Relaxed structures: Fm-3m MgS(100) on Pnma Ca2Sn(001)

6 cells of MgS(100) on 2 of Ca2Sn(001), with [001] along [010]; the film is strained by +1.8% and −2.7% in the plane and +0.6% along its normal. The learned potential PET-MAD placed the film on the substrate, for up to three pairs of terminations. DFT then relaxed up to 6 Å on each side of the interface, with the rest of the substrate held and the rest of the film rigid, and the same atoms of each slab alone.

The interface (40 Ca, 42 Mg, 42 S and 20 Sn atoms), relaxed in r2SCAN+rVV10:
144
Lattice="5.0405 0 0 0 15.8144 0 0 0 53.76" pbc="T T F"
Ca 3.78 3.78 6.728
Ca 3.78 11.687 6.728
Sn 1.26 2.051 7.293
Sn 1.26 9.958 7.293
Ca 1.252 6.814 7.424
Ca 1.252 14.721 7.424
Ca 3.779 1.148 8.89
Ca 3.779 9.055 8.89
Sn 3.775 5.927 9.193
Sn 3.775 13.834 9.193
Ca 1.26 3.787 9.974
Ca 1.26 11.694 9.974
Ca 1.263 7.76 11.183
Ca 1.263 15.667 11.183
Sn 3.78 1.98 11.927
Sn 3.78 9.887 11.927
Ca 3.78 5.196 12.292
Ca 3.78 13.103 12.292
Ca 1.26 2.712 13.645
Ca 1.26 10.619 13.645
Sn 1.26 5.927 14.01
Sn 1.26 13.834 14.01
Ca 3.78 0.179 14.72
Ca 3.78 8.086 14.72
Ca 3.78 4.132 15.983
Ca 3.78 12.04 15.983
Sn 1.26 1.973 16.693
Sn 1.26 9.881 16.693
Ca 1.26 6.665 17.058
Ca 1.26 14.573 17.058
Ca 3.78 1.242 18.411
Ca 3.78 9.149 18.411
Sn 3.78 5.934 18.776
Sn 3.78 13.841 18.776
Ca 1.26 3.775 19.485
Ca 1.26 11.682 19.485
Ca 1.26 7.728 20.749
Ca 1.26 15.636 20.749
Sn 3.78 1.98 21.458
Sn 3.78 9.887 21.458
Ca 3.78 5.196 21.823
Ca 3.78 13.103 21.823
Ca 1.26 2.712 23.176
Ca 1.26 10.619 23.176
Sn 1.26 5.927 23.541
Sn 1.26 13.834 23.541
Ca 3.787 0.171 24.261
Ca 3.773 8.078 24.261
Ca 3.793 4.144 25.477
Ca 3.767 12.052 25.477
Sn 1.202 1.992 26.229
Sn 1.317 9.899 26.229
Ca 1.251 6.772 26.578
Ca 1.269 14.68 26.578
Ca 3.666 1.203 28.069
Ca 3.894 9.11 28.07
Sn 3.771 5.891 28.198
Sn 3.789 13.798 28.197
Ca 1.186 3.967 28.719
Ca 1.333 11.875 28.719
S 2.615 2.074 30.707
Mg 5.035 7.117 30.718
S 4.946 9.982 30.708
Mg 2.525 15.024 30.717
S 0.221 4.539 31.395
Mg 2.773 4.83 31.405
S 2.485 7.369 31.425
S 2.299 12.446 31.395
Mg 4.787 12.736 31.406
S 0.034 15.276 31.425
Mg 0.064 1.956 31.534
Mg 2.455 9.864 31.534
S 0.03 2.054 33.996
S 2.603 4.6 33.965
Mg 0.084 4.731 33.981
Mg 2.512 7.297 33.954
S 5.033 7.328 34.006
S 2.49 9.961 33.996
S 4.957 12.507 33.965
Mg 2.436 12.638 33.981
Mg 0.008 15.205 33.954
S 2.528 15.235 34.006
Mg 2.55 1.977 34.085
Mg 5.01 9.884 34.085
Mg 0 2.03 36.605
S 2.52 2.03 36.605
S 0 4.665 36.605
Mg 2.52 4.665 36.605
Mg 0 7.301 36.605
S 2.52 7.301 36.605
S 0 9.937 36.605
Mg 2.52 9.937 36.605
Mg 0 12.573 36.605
S 2.52 12.573 36.605
S 0 15.208 36.605
Mg 2.52 15.208 36.605
S 0 2.03 39.209
Mg 2.52 2.03 39.209
Mg 0 4.665 39.209
S 2.52 4.665 39.209
S 0 7.301 39.209
Mg 2.52 7.301 39.209
Mg 0 9.937 39.209
S 2.52 9.937 39.209
S 0 12.573 39.209
Mg 2.52 12.573 39.209
Mg 0 15.208 39.209
S 2.52 15.208 39.209
Mg 0 2.03 41.814
S 2.52 2.03 41.814
S 0 4.665 41.814
Mg 2.52 4.665 41.814
Mg 0 7.301 41.814
S 2.52 7.301 41.814
S 0 9.937 41.814
Mg 2.52 9.937 41.814
Mg 0 12.573 41.814
S 2.52 12.573 41.814
S 0 15.208 41.814
Mg 2.52 15.208 41.814
S 5.04 2.026 44.386
S 2.52 4.662 44.386
S 5.04 7.298 44.386
S 2.52 9.933 44.386
S 5.04 12.569 44.386
S 2.52 15.205 44.386
Mg 2.519 2.03 44.468
Mg 5.04 4.665 44.468
Mg 2.519 7.301 44.468
Mg 5.04 9.937 44.468
Mg 2.519 12.573 44.468
Mg 5.04 15.208 44.468
Mg 5.038 2.03 46.899
Mg 2.518 4.666 46.899
Mg 5.038 7.301 46.899
Mg 2.518 9.937 46.899
Mg 5.038 12.573 46.899
Mg 2.518 15.209 46.899
S 2.519 2.026 47.087
S 5.04 4.662 47.087
S 2.519 7.298 47.087
S 5.04 9.934 47.087
S 2.519 12.569 47.087
S 5.04 15.205 47.087

The strained slab of Fm-3m MgS(100) alone (42 Mg and 42 S atoms), relaxed in r2SCAN+rVV10:
84
Lattice="5.0405 0 0 0 15.8144 0 0 0 28.8" pbc="T T F"
S 2.516 2.079 6.509
S 5.038 4.716 6.509
S 2.517 7.351 6.509
S 5.036 9.987 6.509
S 2.516 12.622 6.509
S 5.036 15.259 6.509
Mg 5.036 2.081 6.701
Mg 2.517 4.716 6.701
Mg 5.037 7.353 6.701
Mg 2.516 9.988 6.701
Mg 5.036 12.624 6.701
Mg 2.516 15.259 6.701
Mg 2.517 2.082 9.144
Mg 5.038 4.717 9.144
Mg 2.517 7.353 9.144
Mg 5.037 9.989 9.144
Mg 2.517 12.624 9.144
Mg 5.037 15.26 9.144
S 5.037 2.081 9.21
S 2.518 4.717 9.21
S 5.037 7.352 9.21
S 2.517 9.988 9.21
S 5.037 12.624 9.21
S 2.517 15.26 9.21
S 2.518 2.085 11.796
Mg 5.038 2.085 11.796
Mg 2.518 4.72 11.796
S 5.038 4.72 11.796
S 2.518 7.356 11.796
Mg 5.038 7.356 11.796
Mg 2.518 9.992 11.796
S 5.038 9.992 11.796
S 2.518 12.628 11.796
Mg 5.038 12.628 11.796
Mg 2.518 15.263 11.796
S 5.038 15.263 11.796
Mg 2.518 2.085 14.401
S 5.038 2.085 14.401
S 2.518 4.72 14.401
Mg 5.038 4.72 14.401
Mg 2.518 7.356 14.401
S 5.038 7.356 14.401
S 2.518 9.992 14.401
Mg 5.038 9.992 14.401
Mg 2.518 12.628 14.401
S 5.038 12.628 14.401
S 2.518 15.263 14.401
Mg 5.038 15.263 14.401
S 2.518 2.085 17.005
Mg 5.038 2.085 17.005
Mg 2.518 4.72 17.005
S 5.038 4.72 17.005
S 2.518 7.356 17.005
Mg 5.038 7.356 17.005
Mg 2.518 9.992 17.005
S 5.038 9.992 17.005
S 2.518 12.628 17.005
Mg 5.038 12.628 17.005
Mg 2.518 15.263 17.005
S 5.038 15.263 17.005
S 5.037 2.081 19.577
S 2.517 4.717 19.577
S 5.037 7.353 19.577
S 2.517 9.988 19.577
S 5.037 12.624 19.577
S 2.517 15.26 19.577
Mg 2.517 2.085 19.659
Mg 5.037 4.721 19.659
Mg 2.517 7.356 19.659
Mg 5.037 9.992 19.659
Mg 2.517 12.628 19.659
Mg 5.037 15.264 19.659
Mg 5.036 2.085 22.091
Mg 2.516 4.721 22.091
Mg 5.036 7.356 22.091
Mg 2.516 9.992 22.091
Mg 5.036 12.628 22.091
Mg 2.516 15.264 22.091
S 2.517 2.082 22.278
S 5.037 4.717 22.278
S 2.517 7.353 22.278
S 5.037 9.989 22.278
S 2.517 12.624 22.278
S 5.037 15.26 22.278
